Relaxed crystal structures

BaMgTaN3 (Cmcm), relaxed in r2SCAN:
{"group": "Cmcm", "cell": {"a": 5.754, "b": 10.706, "c": 5.712}, "sites": [["Ba", "4c", 0, 0.7401, 0.25], ["Mg", "4c", 0, 0.4351, 0.25], ["Ta", "4c", 0, 0.0578, 0.25], ["N", "4c", 0, 0.235, 0.25], ["N", "8e", 0.2389, 0, 0]]}

BaMgTaN3 (C2/c), relaxed in r2SCAN:
{"group": "C2/c", "cell": {"a": 5.747, "b": 10.743, "c": 5.707, "beta": 94.39}, "sites": [["Ba", "4e", 0, 0.7401, 0.25], ["Mg", "4e", 0, 0.4347, 0.25], ["Ta", "4e", 0, 0.0576, 0.25], ["N", "4e", 0, 0.2344, 0.25], ["N", "8f", 0.2386, 0.0146, 0.0006]]}

BaCaMgWN4 (Pca21), relaxed in r2SCAN:
{"group": "Pca2_1", "cell": {"a": 11.324, "b": 5.729, "c": 15.765}, "sites": [["Ca", "4a", 0.001, 0.5085, 0.067], ["Ca", "4a", 0.0045, 0.9787, 0.964], ["Ba", "4a", 0.2625, 0.5543, 0.1888], ["Ba", "4a", 0.7391, 0.9635, 0.836], ["Mg", "4a", 0.9822, 0.4805, 0.8252], ["Mg", "4a", 0.274, 0.0192, 0.0764], ["W", "4a", 0.0193, 0.0168, 0.2004], ["W", "4a", 0.7279, 0.4968, 0.9509], ["N", "4a", 0.3322, 0.3035, 0.0096], ["N", "4a", 0.6776, 0.2362, 0.0129], ["N", "4a", 0.4323, 0.8581, 0.1086], ["N", "4a", 0.5869, 0.6566, 0.9276], ["N", "4a", 0.9826, 0.156, 0.3059], ["N", "4a", 0.0059, 0.307, 0.7073], ["N", "4a", 0.1781, 0.0792, 0.1821], ["N", "4a", 0.8036, 0.4127, 0.8517]]}

La6Mg3W4N16 (I-43d), relaxed in r2SCAN:
{"group": "I-43d", "cell": {"a": 12.156}, "sites": [["La", "24d", 0.0206, 0, 0.25], ["Mg", "12a", 0.375, 0, 0.25], ["W", "16c", 0.9778, 0.9778, 0.9778], ["N", "16c", 0.066, 0.066, 0.066], ["N", "48e", 0.0789, 0.9026, 0.8895]]}

BaCaMgWN4 (P21/m), relaxed in r2SCAN:
{"group": "P2_1/m", "cell": {"a": 6.249, "b": 6, "c": 6.864, "beta": 105.35}, "sites": [["Ba", "2e", 0.2289, 0.25, 0.4393], ["Ca", "2e", 0.2475, 0.25, 0.9469], ["Mg", "2e", 0.7004, 0.25, 0.2921], ["W", "2e", 0.7124, 0.25, 0.8137], ["N", "2e", 0.8771, 0.25, 0.6177], ["N", "2e", 0.8944, 0.25, 0.0795], ["N", "4f", 0.4759, 0.5053, 0.226]]}

BaSrMgWN4 (P21/m), relaxed in r2SCAN:
{"group": "P2_1/m", "cell": {"a": 6.437, "b": 6.054, "c": 6.909, "beta": 105.54}, "sites": [["Ba", "2e", 0.2204, 0.25, 0.4333], ["Sr", "2e", 0.2396, 0.25, 0.9378], ["Mg", "2e", 0.6928, 0.25, 0.2975], ["W", "2e", 0.7034, 0.25, 0.8061], ["N", "2e", 0.8712, 0.25, 0.6168], ["N", "2e", 0.8723, 0.25, 0.0758], ["N", "4f", 0.478, 0.507, 0.2382]]}

BaCaMgWN4 (P21/c), relaxed in r2SCAN:
{"group": "P2_1/a", "cell": {"a": 12.501, "b": 6.005, "c": 6.862, "beta": 105.38}, "sites": [["Ba", "4e", 0.1142, 0.2601, 0.4388], ["Ca", "4e", 0.1232, 0.2821, 0.9462], ["Mg", "4e", 0.3499, 0.2623, 0.2922], ["W", "4e", 0.3561, 0.2607, 0.8136], ["N", "4e", 0.4386, 0.2561, 0.6179], ["N", "4e", 0.4463, 0.2356, 0.0794], ["N", "4e", 0.2408, 0.5216, 0.2318], ["N", "4e", 0.2348, 0.0107, 0.2207]]}

BaCaMgWN4 (P-1), relaxed in r2SCAN:
{"group": "P-1", "cell": {"a": 6.329, "b": 12.013, "c": 6.83, "alpha": 89.87, "beta": 104.2, "gamma": 90.39}, "sites": [["Ba", "2i", 0.2206, 0.1212, 0.4556], ["Ca", "2i", 0.23, 0.1513, 0.9666], ["Ca", "2i", 0.227, 0.6506, 0.4184], ["Ba", "2i", 0.2449, 0.6201, 0.9257], ["Mg", "2i", 0.6916, 0.1299, 0.302], ["Mg", "2i", 0.6961, 0.6292, 0.2904], ["W", "2i", 0.7056, 0.1184, 0.824], ["W", "2i", 0.7041, 0.6186, 0.7648], ["N", "2i", 0.8715, 0.1363, 0.6285], ["N", "2i", 0.8932, 0.6307, 0.588], ["N", "2i", 0.8844, 0.1288, 0.0884], ["N", "2i", 0.8504, 0.6312, 0.0419], ["N", "2i", 0.4504, 0.0137, 0.2244], ["N", "2i", 0.4961, 0.2662, 0.2903], ["N", "2i", 0.451, 0.5136, 0.2665], ["N", "2i", 0.4965, 0.7671, 0.2184]]}

BaLaMgTaN4 (P21/c), relaxed in r2SCAN:
{"group": "P2_1/a", "cell": {"a": 12.722, "b": 6.065, "c": 7.066, "beta": 106.13}, "sites": [["Ba", "4e", 0.1152, 0.2703, 0.436], ["La", "4e", 0.1294, 0.2902, 0.9421], ["Mg", "4e", 0.3548, 0.2728, 0.302], ["Ta", "4e", 0.3576, 0.2711, 0.8085], ["N", "4e", 0.4428, 0.2562, 0.615], ["N", "4e", 0.4477, 0.2329, 0.0802], ["N", "4e", 0.2456, 0.5319, 0.2287], ["N", "4e", 0.2365, 0.0276, 0.2168]]}

Ba2MgB2N4 (I-42d), relaxed in PBEsol:
{"group": "I-42d", "cell": {"a": 7.397, "c": 11.019}, "sites": [["Ba", "8d", 0.3835, 0.25, 0.125], ["Mg", "4a", 0, 0, 0], ["B", "8d", 0.7857, 0.25, 0.125], ["N", "16e", 0.0717, 0.2291, 0.8933]]}

Ca2MgB2N4 (I-42d), relaxed in PBEsol:
{"group": "I-42d", "cell": {"a": 6.876, "c": 10.045}, "sites": [["Ca", "8d", 0.4067, 0.25, 0.125], ["Mg", "4a", 0, 0, 0], ["B", "8d", 0.7752, 0.25, 0.125], ["N", "16e", 0.0563, 0.244, 0.8751]]}

BaCaMgWN4 (I-4), relaxed in r2SCAN:
{"group": "I-4", "cell": {"a": 5.754, "c": 7.666}, "sites": [["W", "2a", 0, 0, 0], ["Ba", "2b", 0, 0, 0.5], ["Mg", "2c", 0, 0.5, 0.25], ["Ca", "2d", 0, 0.5, 0.75], ["N", "8g", 0.1681, 0.208, 0.1399]]}

BaCaMgWN4 (P21/c), relaxed in r2SCAN:
{"group": "P2_1/a", "cell": {"a": 12.291, "b": 5.966, "c": 7.042, "beta": 98.92}, "sites": [["Ca", "4e", 0.132, 0.2965, 0.4737], ["Ba", "4e", 0.1256, 0.266, 0.969], ["Mg", "4e", 0.3581, 0.2705, 0.297], ["W", "4e", 0.3513, 0.267, 0.7639], ["N", "4e", 0.4524, 0.2326, 0.5877], ["N", "4e", 0.4144, 0.2607, 0.0244], ["N", "4e", 0.2478, 0.5322, 0.2786], ["N", "4e", 0.2359, 0.0228, 0.2827]]}

BaCaMgWN4 (P-1), relaxed in r2SCAN:
{"group": "P-1", "cell": {"a": 6.001, "b": 6.76, "c": 12.596, "alpha": 74.55, "beta": 87.65, "gamma": 89.95}, "sites": [["Ba", "2i", 0.2359, 0.0669, 0.1247], ["Ba", "2i", 0.2387, 0.5651, 0.1152], ["Ca", "2i", 0.3035, 0.5719, 0.6112], ["Ca", "2i", 0.3088, 0.0568, 0.6214], ["Mg", "2i", 0.211, 0.6898, 0.3691], ["Mg", "2i", 0.2617, 0.7043, 0.8329], ["W", "2i", 0.2236, 0.1924, 0.3737], ["W", "2i", 0.266, 0.2074, 0.8373], ["N", "2i", 0.0255, 0.7629, 0.7141], ["N", "2i", 0.0356, 0.2565, 0.7421], ["N", "2i", 0.2545, 0.3941, 0.9267], ["N", "2i", 0.2556, 0.9304, 0.9222], ["N", "2i", 0.2571, 0.3766, 0.4635], ["N", "2i", 0.2596, 0.9178, 0.4553], ["N", "2i", 0.4674, 0.2453, 0.2746], ["N", "2i", 0.4806, 0.7452, 0.2546]]}
